Relaxed surfaces of IrAl3Te6 (P-31c)

Miller indices refer to the conventional cell with roughly a = 11.6 Å, c = 6.5 Å. A slab's termination, or an adsorbate's site, needn't be the most stable one. Unless it was free, the lattice is the bulk crystal's, which may come from another functional.

A (10-10) slab (12 Al, 4 Ir and 24 Te atoms), relaxed in r2SCAN+rVV10 with the first 20 atoms held:
40
Lattice="6.6157 0 0 0 11.4556 0 0 0 32.6154" pbc="T T F"
Te 6.403 1.403 12.602
Te 3.521 10.053 12.602
Al 1.654 0 13.798
Al 4.962 0 14.339
Te 3.095 1.403 15.535
Te 0.213 10.053 15.535
Te 0.213 2.296 17.081
Te 3.095 9.16 17.081
Ir 1.654 0 17.375
Te 3.521 4.835 18.547
Te 6.403 6.621 18.547
Al 4.962 2.629 18.894
Al 4.962 8.826 18.894
Al 1.654 3.098 19.164
Al 1.654 8.357 19.164
Te 3.095 0.893 19.511
Te 0.213 10.563 19.511
Ir 4.962 5.728 20.682
Te 6.403 3.432 20.977
Te 3.521 8.024 20.977
Te 2.997 3.639 7.311
Te 0.311 7.817 7.311
Ir 1.654 5.728 8.124
Te 6.407 0.918 8.614
Te 3.516 10.538 8.614
Al 4.888 3.035 9.047
Al 5.035 8.42 9.047
Al 1.561 2.706 9.364
Al 1.747 8.749 9.364
Te 0.044 4.779 9.943
Te 3.264 6.677 9.943
Ir 4.962 0 10.754
Te 3.455 2.244 11.121
Te 6.468 9.211 11.121
Te 3.462 4.329 22.463
Te 6.462 7.126 22.463
Al 1.654 5.728 23.807
Al 4.962 5.728 24.207
Te 0.147 4.233 25.311
Te 3.161 7.223 25.311

A (10-10) slab (12 Al, 4 Ir and 24 Te atoms), relaxed in r2SCAN+rVV10 with the first 20 atoms held:
40
Lattice="6.6157 0 0 0 11.4556 0 0 0 32.6154" pbc="T T F"
Te 6.403 1.403 12.602
Te 3.521 10.053 12.602
Al 1.654 0 13.798
Al 4.962 0 14.339
Te 3.095 1.403 15.535
Te 0.213 10.053 15.535
Te 0.213 2.296 17.081
Te 3.095 9.16 17.081
Ir 1.654 0 17.375
Te 3.521 4.835 18.547
Te 6.403 6.621 18.547
Al 4.962 2.629 18.894
Al 4.962 8.826 18.894
Al 1.654 3.098 19.164
Al 1.654 8.357 19.164
Te 3.095 0.893 19.511
Te 0.213 10.563 19.511
Ir 4.962 5.728 20.682
Te 6.403 3.432 20.977
Te 3.521 8.024 20.977
Te 3.245 4.559 7.685
Te 0.063 6.896 7.685
Te 6.27 1.416 8.71
Te 3.654 10.039 8.71
Al 1.594 3.168 9.413
Al 1.714 8.288 9.413
Al 4.849 3.493 9.512
Ir 1.654 5.728 9.496
Al 5.074 7.963 9.512
Ir 4.962 0 10.748
Te 3.303 2.12 11.134
Te 6.373 4.997 11.138
Te 3.55 6.459 11.138
Te 0.005 9.335 11.134
Te 3.446 4.322 22.443
Te 6.478 7.133 22.443
Al 1.654 5.728 23.799
Al 4.962 5.728 24.167
Te 0.13 4.213 25.263
Te 3.178 7.243 25.263

A (21-31) slab (24 Al, 8 Ir and 48 Te atoms), relaxed in r2SCAN+rVV10:
80
Lattice="13.2287 0 0 -1.6569 17.4228 0 0 0 29.074" pbc="T T F"
Te 6.152 4.184 7.492
Te 11.551 17.301 7.704
Te 9.819 1.589 8.014
Te 10.293 11.904 8.047
Te 12.553 4.613 8.368
Al 12.448 2.031 8.676
Te 12.131 7.905 8.719
Al 7.88 3.07 9.02
Al 11.509 10.233 9.541
Ir 9.647 17.391 9.626
Al 5.14 4.53 9.846
Ir 0.657 6.381 9.943
Al 10.604 13.095 10.294
Te 9.136 5.136 10.586
Al 11.491 4.024 10.719
Te 2.567 4.576 10.719
Te 2.065 8.452 10.843
Te 11.242 15.619 10.841
Te 7.457 16.672 11.044
Te 6.457 2.614 11.204
Te 12.224 1.632 11.444
Te 6.117 6.507 11.387
Te -0.683 11.673 11.464
Te 9.6 9.308 11.673
Al 3.582 6.615 12.056
Te -0.408 5.782 12.223
Al 10.406 6.885 12.214
Te 8.778 12.609 12.219
Al 9.193 15.191 12.43
Ir 7.553 4.58 12.674
Al 9.152 0.405 13.431
Al 1.439 8.94 13.398
Ir 10.73 11.101 13.367
Te 5.678 9.752 13.528
Te 9.358 2.989 13.944
Al 8.086 8.792 13.876
Te 5.545 3.841 14.337
Te 8.858 6.333 14.306
Te 12.278 9.196 14.547
Te 2.597 11.057 14.527
Te -1.224 13.219 14.507
Te 2.87 7.034 14.567
Te 9.33 16.412 14.737
Te 6.017 13.92 14.768
Te 5.516 17.265 15.13
Al 6.789 11.461 15.198
Te 9.197 10.501 15.546
Al 7.379 2.426 15.643
Ir 4.145 9.152 15.707
Al 0.207 11.313 15.676
Ir 7.322 15.673 16.4
Al 5.682 5.062 16.644
Te 6.097 7.644 16.855
Al 4.469 13.368 16.86
Te 2.054 14.471 16.851
Al 11.293 13.638 17.018
Te 5.275 10.945 17.401
Te 4.307 1.198 17.63
Te 2.329 8.58 17.61
Te 8.758 13.747 17.687
Te 10.075 0.216 17.87
Te 7.418 3.581 18.03
Te 3.633 4.634 18.233
Te -0.418 11.801 18.231
Te -0.921 15.677 18.355
Al 3.384 16.229 18.355
Te 5.739 15.117 18.488
Al 4.271 7.158 18.78
Ir 0.989 13.872 19.131
Al 9.735 15.724 19.228
Ir 5.228 2.862 19.448
Al 3.366 10.021 19.533
Al 6.995 17.183 20.054
Al 4.084 0.799 20.398
Te 2.744 12.348 20.355
Te 2.321 15.64 20.706
Te 4.582 8.349 21.027
Te 6.713 1.242 21.06
Te 3.324 2.953 21.37
Te 8.723 16.069 21.582

A (10-10) slab (24 Al, 8 Ir and 48 Te atoms), relaxed in r2SCAN+rVV10 with the first 46 atoms held:
80
Lattice="11.4556 0 0 0 13.2314 0 0 0 34.1617" pbc="T T F"
Te 9.16 3.521 11.638
Te 2.296 6.403 11.638
Te 9.16 10.136 11.638
Te 2.296 13.019 11.638
Ir 0 4.962 11.933
Ir 0 11.577 11.933
Te 6.621 0.213 13.105
Te 4.835 3.095 13.105
Te 6.621 6.828 13.105
Te 4.835 9.711 13.105
Al 2.629 1.654 13.451
Al 8.826 1.654 13.451
Al 2.629 8.27 13.451
Al 8.826 8.27 13.451
Al 3.098 4.962 13.722
Al 8.357 4.962 13.722
Al 3.098 11.577 13.722
Al 8.357 11.577 13.722
Te 0.893 3.521 14.068
Te 10.563 6.403 14.068
Te 0.893 10.136 14.068
Te 10.563 13.019 14.068
Ir 5.728 1.654 15.24
Ir 5.728 8.27 15.24
Te 3.432 0.213 15.535
Te 8.024 3.095 15.535
Te 3.432 6.828 15.535
Te 8.024 9.711 15.535
Te 7.131 0.213 17.081
Te 4.325 3.095 17.081
Te 7.131 6.828 17.081
Te 4.325 9.711 17.081
Al 5.728 4.962 18.276
Al 5.728 11.577 18.276
Al 5.728 1.654 18.818
Al 5.728 8.27 18.818
Te 7.131 3.521 20.013
Te 4.325 6.403 20.013
Te 7.131 10.136 20.013
Te 4.325 13.019 20.013
Te 3.432 3.521 21.559
Te 8.024 6.403 21.559
Te 3.432 10.136 21.559
Te 8.024 13.019 21.559
Ir 5.728 4.962 21.854
Ir 5.728 11.577 21.854
Te 1.513 0.14 7.145
Te 9.943 9.783 7.145
Al 0 4.962 7.671
Al 0 11.577 8.261
Al 0.787 1.2 9.323
Al 10.668 8.724 9.323
Te 1.276 3.637 9.931
Te 10.179 6.286 9.931
Te 1.273 10.072 10.111
Te 10.183 13.083 10.111
Te 10.54 3.164 22.657
Te 0.916 6.76 22.657
Te 0.853 0.08 22.956
Te 10.603 9.844 22.956
Al 3.087 1.485 23.135
Al 8.368 8.439 23.135
Al 8.35 1.761 23.219
Al 3.106 8.163 23.219
Al 2.575 11.453 23.704
Al 8.881 11.702 23.704
Al 2.533 4.94 23.852
Al 8.922 4.983 23.852
Te 6.644 3.563 23.971
Te 4.812 6.36 23.971
Te 6.664 10.209 23.955
Te 4.792 12.946 23.955
Ir 0 1.944 24.775
Ir 0 7.979 24.775
Te 2.458 2.718 25.337
Te 8.997 7.206 25.337
Te 9.234 0.52 25.392
Te 2.222 9.404 25.392
Te 10.496 3.903 26.154
Te 0.96 6.02 26.154

A (3-1-21) slab (24 Al, 8 Ir and 48 Te atoms), relaxed in r2SCAN+rVV10 with the first 38 atoms held:
80
Lattice="13.2287 0 0 1.6569 17.4228 0 0 0 26.2313" pbc="T T F"
Te 1.987 0.321 10.574
Al 3.107 6.768 10.625
Al 9.721 6.614 10.847
Al 4.138 15.152 10.892
Ir 5.79 4.476 11.213
Te 12.352 6.536 11.215
Te 3.081 4.226 11.398
Te 1.99 13.719 11.353
Te 8.499 4.39 11.512
Te 13.004 11.154 11.457
Te 6.284 1.825 11.616
Te 5.193 11.318 11.571
Te 9.151 9.008 11.755
Ir 2.484 11.068 11.756
Al 4.136 0.392 12.077
Al 11.782 8.93 12.122
Al 5.167 8.776 12.345
Te 6.287 15.223 12.395
Te 2.536 8.459 12.547
Te 9.046 11.794 13.684
Te 5.296 5.03 13.836
Al 6.415 11.477 13.887
Al 13.03 11.323 14.109
Al 5.79 2.438 14.154
Ir 9.098 9.185 14.475
Te 2.432 11.245 14.477
Te 3.641 1.006 14.616
Te 6.39 8.935 14.66
Te 3.084 15.863 14.72
Te 11.807 9.099 14.774
Te 8.501 16.027 14.833
Te 9.593 6.534 14.878
Te 12.459 13.718 15.017
Ir 5.793 15.778 15.019
Al 7.444 5.101 15.34
Al 1.861 13.639 15.384
Al 8.476 13.485 15.607
Te 7.938 2.51 15.657
Te 1.744 17.013 6.835
Te 2.956 2.532 7.093
Te 13.17 13.085 7.393
Al 0.505 1.935 7.457
Ir 2.447 0.025 8.037
Te 11.902 8.872 8.047
Te 9.189 1.494 8.117
Te 9.855 6.201 8.215
Te 1.888 6.708 8.276
Al 13.575 10.762 8.345
Te 4.316 14.767 8.26
Te 6.747 17.067 8.389
Al 6.671 1.611 8.501
Te 6.098 4.156 8.55
Ir 12.494 6.391 8.634
Al 2.128 13.309 8.724
Al 8.741 3.9 8.912
Al 2.066 4.169 8.973
Te 12.695 3.656 9.142
Te 2.832 10.728 9.105
Te 5.734 7.067 10.413
Te 5.849 13.187 15.818
Te 8.751 9.525 17.127
Te 12.117 16.597 17.089
Al 9.516 16.084 17.258
Al 2.842 16.354 17.32
Al 9.454 6.944 17.507
Ir 12.317 13.862 17.597
Al 3.254 1.22 17.73
Te 5.484 16.097 17.682
Te 4.835 3.186 17.842
Al 11.236 9.491 17.886
Te 7.266 5.486 17.971
Te 9.695 13.545 17.955
Te 1.728 14.052 18.016
Te 0.737 1.336 18.114
Ir 7.479 2.806 18.195
Te 12.909 11.381 18.185
Al 9.42 0.895 18.774
Te 11.642 7.168 18.838
Te 6.97 0.299 19.138
Te 9.838 3.24 19.397

A (30-31) slab (24 Al, 8 Ir and 48 Te atoms), relaxed in r2SCAN+rVV10 with the first 28 atoms held:
80
Lattice="11.4556 0 0 5.7278 22.1885 0 0 0 26.824" pbc="T T F"
Ir 5.728 11.836 11.193
Te 10.563 9.642 11.407
Te 8.024 13.257 11.574
Te 7.131 17.287 11.86
Te 10.053 1.947 12.005
Te 9.16 5.978 12.292
Te 6.621 9.592 12.459
Ir 11.456 7.399 12.672
Al 8.826 11.036 12.794
Al 14.085 11.036 12.794
Al 5.728 22.07 12.915
Te 12.348 12.982 13.076
Te 15.78 19.866 13.149
Te 14.888 16.596 13.244
Te 2.296 8.556 13.58
Te 1.403 5.286 13.675
Te 4.835 12.17 13.748
Al 11.456 3.082 13.909
Al 8.357 14.116 14.03
Al 14.554 14.116 14.03
Ir 5.728 17.753 14.151
Te 10.563 15.56 14.365
Te 8.024 19.174 14.532
Te 1.403 1.017 14.818
Te 10.053 7.865 14.963
Te 9.16 11.895 15.25
Te 6.621 15.51 15.417
Ir 11.456 13.316 15.63
Te 1.722 1.202 7.545
Te 3.988 5.074 7.969
Te 7.559 15.4 8.085
Al 8.737 2.098 8.541
Te 10.625 3.827 8.563
Te 7.879 7.509 8.596
Al 3.566 2.5 8.665
Te 6.577 10.854 8.746
Te 15.563 22.092 8.733
Ir 6.327 5.505 9.032
Al 6.419 13.348 8.97
Te 15.695 18.15 9.017
Te 6.356 2.891 9.368
Ir 11.7 1.562 9.798
Al 8.714 5.157 9.849
Al 5.783 16.237 9.796
Te 12.505 7.017 10.212
Te 3.449 10.683 10.293
Te 4.282 14.052 10.295
Al 2.805 5.116 10.428
Te 7.14 21.504 10.755
Al 5.603 19.272 10.852
Te 2.422 2.633 11.036
Al 3.256 8.203 11.135
Al 8.4 8.225 11.077
Te 5.114 6.172 11.235
Te 12.069 18.98 15.589
Al 8.783 16.927 15.747
Al 13.927 16.949 15.689
Te 9.033 0.331 15.788
Al 11.581 5.88 15.972
Te 10.044 3.648 16.069
Al 14.379 20.036 16.396
Te 12.901 11.1 16.529
Te 13.734 14.469 16.531
Te 16.134 18.135 16.612
Ir 11.211 1.402 17.026
Al 11.4 8.915 17.028
Al 8.47 19.996 16.975
Te 5.1 0.073 17.456
Te 12.944 7.002 17.807
Ir 10.856 19.647 17.792
Al 10.765 11.804 17.854
Te 1.621 3.06 18.091
Te 10.606 14.298 18.078
Al 7.89 0.463 18.159
Te 9.304 17.643 18.228
Al 2.718 0.866 18.283
Te 6.559 21.325 18.261
Te 9.624 9.752 18.739
Te 13.195 20.078 18.855
Te 9.733 1.761 19.279

A (11-20) slab (12 Al, 4 Ir and 24 Te atoms), relaxed in r2SCAN+rVV10 with the first 16 atoms held:
40
Lattice="6.6157 0 0 0 19.8417 0 0 0 26.2859" pbc="T T F"
Al 1.654 5.096 11.192
Al 4.962 14.746 11.192
Al 4.962 4.825 11.661
Al 1.654 15.017 11.661
Te 0.213 3.012 11.995
Te 3.521 16.829 11.995
Te 3.095 1.466 12.888
Te 6.403 18.376 12.888
Te 3.095 5.442 13.398
Te 6.403 14.399 13.398
Al 4.962 0.271 14.291
Ir 1.654 3.307 14.291
Ir 4.962 16.535 14.291
Al 1.654 19.571 14.291
Te 0.213 5.442 15.184
Te 3.521 14.399 15.184
Te 0.098 8.464 7.723
Te 3.406 11.378 7.723
Te 3.606 5.095 9.346
Ir 4.925 7.418 9.257
Al 1.602 9.93 9.319
Al 4.91 9.912 9.319
Ir 1.617 12.424 9.257
Te 0.298 14.747 9.346
Te 3.187 8.639 10.93
Te 6.495 11.203 10.93
Te 6.406 7.02 11.339
Te 3.098 12.822 11.339
Te 0.232 1.465 15.691
Te 3.54 18.376 15.691
Te 3.175 3.017 16.517
Te 6.482 16.825 16.517
Al 4.981 4.911 17.023
Al 1.673 14.931 17.023
Al 1.698 5.086 17.406
Al 5.006 14.756 17.406
Te 3.478 6.945 17.61
Te 0.17 12.896 17.61
Te 6.484 4.314 19.059
Te 3.177 15.528 19.059

A (11-21) slab (18 Al, 6 Ir and 36 Te atoms), relaxed in r2SCAN+rVV10 with the first 28 atoms held:
60
Lattice="13.2287 0 0 -1.6516 13.1252 0 0 0 29.1538" pbc="T T F"
Al -0.827 6.766 11.507
Te 8.935 12.346 11.49
Te 7.826 2.102 11.876
Te 2.321 13.075 12.121
Te 5.948 11.297 12.702
Te 2.094 9.145 12.947
Al 10.747 4.481 13.317
Te -0.667 12.025 13.333
Ir 9.093 0.311 13.494
Al 10.125 11.069 13.494
Te 9.48 8.531 13.655
Al 3.51 11.274 13.672
Te -0.546 6.152 14.041
Te 11.029 2.06 14.287
Te 8.812 5.436 14.867
Te 7.157 1.344 15.113
Al 1.45 9.347 15.482
Te 8.709 12.09 15.498
Ir 10.747 7.185 15.66
Al 8.064 9.552 15.66
Al 9.093 3.015 15.837
Te 5.627 8.596 15.821
Te 2.866 11.476 16.206
Te -0.988 9.324 16.452
Te 2.639 7.546 17.032
Te 12.015 5.394 17.278
Al 7.439 0.73 17.647
Te 9.253 8.274 17.664
Te 1.495 3.648 7.653
Te 11.362 2.122 8.479
Te 5.769 12.977 8.586
Al 0.822 1.783 9.138
Te 2.579 10.399 9.3
Te -0.62 12.31 9.379
Ir -0.39 4.085 9.538
Al 9.221 1.195 9.818
Al 1.024 8.555 9.757
Te 1.406 6.022 10.343
Te 11.918 9.208 10.614
Te 10.583 5.051 10.713
Al 4.82 13.044 11.005
Ir 0.769 10.957 11.305
Al 12.984 0.266 11.43
Te 0.539 2.786 11.631
Te 6.073 4.71 17.523
Al 6.856 7.23 17.724
Ir 4.191 9.664 17.848
Al 0.14 7.577 18.149
Te 9.257 2.445 18.44
Te 6.27 11.413 18.54
Te 5.205 1.474 18.81
Al 10.619 6.301 19.335
Al 3.936 12.066 19.397
Ir 7.002 3.411 19.616
Te 5.58 8.311 19.775
Te 2.381 10.222 19.854
Al 5.79 5.713 20.016
Te -0.809 7.644 20.568
Te 8.479 5.374 20.675
Te 5.116 3.848 21.5

A (20-21) slab (18 Al, 6 Ir and 36 Te atoms), relaxed in r2SCAN+rVV10 with the first 22 atoms held:
60
Lattice="11.4556 0 0 5.7278 16.5376 0 0 0 26.7422" pbc="T T F"
Te 12.348 5.423 11.129
Te 4.835 4.505 11.645
Te 3.432 8.949 11.94
Te 10.053 0.051 12.071
Al 3.098 6.368 12.271
Al 8.357 6.368 12.271
Te 4.325 12.183 12.432
Al 5.728 14.393 12.596
Te 10.563 7.729 12.858
Ir 5.728 9.926 13.04
Te 9.16 3.965 13.073
Ir 11.456 5.295 13.702
Te 8.024 11.255 13.669
Te 6.621 7.491 13.884
Al 11.456 0.827 14.147
Te 1.403 3.038 14.31
Al 8.826 8.852 14.472
Al 14.085 8.852 14.472
Te 7.131 15.17 14.672
Te 2.296 6.272 14.802
Te 12.348 10.716 15.097
Te 4.835 9.798 15.613
Te 7.077 16.223 7.275
Te 4.126 11.211 8.018
Te 3.436 3.529 8.155
Te 4.348 6.78 8.417
Te 15.304 15.299 8.548
Al 8.801 1.105 8.641
Al 2.801 1.048 8.701
Te 10.866 2.596 8.889
Al 5.052 9.118 9.114
Ir 5.654 4.655 9.219
Ir 0.193 0.063 9.738
Te 7.95 5.953 9.651
Te 6.772 2.217 9.841
Al 5.484 12.107 10.019
Te 7.063 14.234 10.309
Al 8.971 3.638 10.456
Al 2.587 3.471 10.691
Te 6.974 9.949 10.651
Te 2.383 0.908 11.233
Te 14.801 14.313 15.509
Te 10.209 5.271 16.091
Al 14.596 11.75 16.051
Al 8.212 11.583 16.286
Te 10.121 0.987 16.434
Al 11.699 3.114 16.723
Te 10.412 13.004 16.901
Ir 5.534 15.158 17.004
Te 9.234 9.268 17.091
Ir 11.53 10.566 17.523
Al 12.131 6.102 17.628
Te 6.317 12.625 17.853
Al 14.382 14.173 18.042
Al 8.382 14.116 18.101
Te 7.607 16.459 18.194
Te 12.836 8.441 18.325
Te 13.748 11.692 18.587
Te 1.601 4.009 18.724
Te 15.834 15.535 19.467

A (2-1-11) slab (18 Al, 6 Ir and 36 Te atoms), relaxed in r2SCAN+rVV10 with the first 20 atoms held:
60
Lattice="13.2287 0 0 -1.6516 13.1252 0 0 0 26.1734" pbc="T T F"
Te 5.842 2.07 11.49
Te 9.695 4.222 11.736
Al 8.473 1.903 11.827
Te 1.884 4.353 11.887
Al 1.859 1.698 12.004
Ir 12.404 4.065 12.004
Te 12.457 1.341 12.121
Al 0.83 8.235 12.181
Te 11.91 6.732 12.273
Te 0.336 10.824 12.518
Te 2.978 7.93 13.655
Te 4.633 12.022 13.901
Al 2.484 10.52 13.992
Te 5.738 4.288 14.052
Ir 5.79 1.565 14.169
Al 3.107 3.932 14.169
Te 3.081 1.277 14.287
Al 9.721 3.727 14.347
Te 8.499 1.408 14.438
Te 12.352 3.56 14.683
Te 7.734 11.052 6.895
Te 1.109 11.004 7.091
Te 6.536 0.359 7.53
Te 11.811 1.068 7.545
Al 10.018 11.635 7.658
Al 3.437 11.335 7.849
Ir 9.219 0.408 7.878
Te 8.533 2.993 8.021
Te 10.011 7.229 8.232
Al 10.26 4.725 8.621
Te -0.489 4.374 9.348
Al 12.157 6.97 9.629
Te 1.215 8.297 9.565
Te 2.513 0.578 9.689
Te 11.414 10.826 9.742
Al 13.114 0.375 9.761
Ir 0.909 10.972 9.814
Al 4.804 13.022 10.169
Te 3.576 10.687 10.343
Te 7.456 12.865 10.37
Te 9.086 5.889 15.803
Te -0.262 8.067 15.83
Al 11.739 5.733 16.004
Al 5.08 5.254 16.413
Ir 2.405 7.783 16.36
Te 5.128 7.929 16.431
Te 2.453 5.052 16.484
Al 4.385 11.785 16.544
Te 2.099 10.457 16.609
Te 5.454 1.255 16.826
Al 7.934 0.905 17.552
Te 6.532 11.526 17.942
Te 9.662 2.636 18.153
Ir 8.975 5.222 18.295
Al -0.123 7.42 18.325
Al 6.525 7.119 18.515
Te 6.383 4.561 18.628
Te 11.659 5.271 18.643
Te 2.205 7.751 19.082
Te 8.808 7.703 19.279

A (21-30) slab (18 Al, 6 Ir and 36 Te atoms), relaxed in r2SCAN+rVV10 with the first 32 atoms held:
60
Lattice="6.6157 0 0 0 30.3087 0 0 0 29.0685" pbc="T T F"
Te 6.403 29.686 11.464
Te 6.403 18.042 11.638
Ir 1.654 4.33 11.94
Al 1.654 16.325 12.309
Te 0.213 6.595 12.413
Al 4.962 1.348 12.513
Al 1.654 0.817 12.616
Te 6.403 25.878 12.716
Al 4.962 16.148 12.82
Ir 4.962 28.144 13.189
Te 0.213 14.431 13.491
Te 0.213 2.787 13.665
Te 3.095 4.474 14.25
Al 4.962 6.317 14.235
Te 3.521 30.217 14.219
Te 3.095 17.083 14.409
Te 3.521 26.215 14.47
Al 1.654 6.672 14.644
Te 3.521 8.515 14.629
Te 3.095 13.082 14.659
Te 6.403 10.202 15.214
Te 6.403 28.867 15.388
Ir 1.654 15.154 15.689
Al 1.654 27.15 16.058
Te 0.213 17.42 16.162
Al 4.962 12.173 16.263
Al 1.654 11.641 16.365
Te 6.403 6.394 16.466
Al 4.962 26.973 16.57
Ir 4.962 8.66 16.939
Te 0.213 25.256 17.24
Te 0.213 13.612 17.415
Te 3.111 22.701 7.882
Te 6.069 19.753 8.21
Te 6.568 25.253 8.516
Al 1.52 21.001 9.378
Ir 4.826 17.946 9.655
Al 4.739 21.657 9.801
Ir 1.532 23.574 9.788
Te 3.617 15.741 10.516
Al 4.946 25.488 10.57
Te 3.292 19.63 10.845
Al 1.538 25.809 10.794
Te 3.464 27.664 10.82
Te 3.024 2.378 10.904
Te 0.215 22.082 11.51
Te 3.496 23.48 11.517
Te 3.169 15.284 17.94
Te 3.54 10.729 17.968
Te 3.115 28.08 18.019
Te 3.426 6.75 18.12
Al 4.985 17.229 18.071
Te 3.48 19.34 18.273
Al 1.689 17.481 18.415
Te 6.467 9.378 19.086
Al 1.636 7.589 19.897
Al 4.959 7.467 20.233
Te 6.479 17.048 20.194
Te 0.115 5.656 20.726
Te 3.169 8.493 21.784
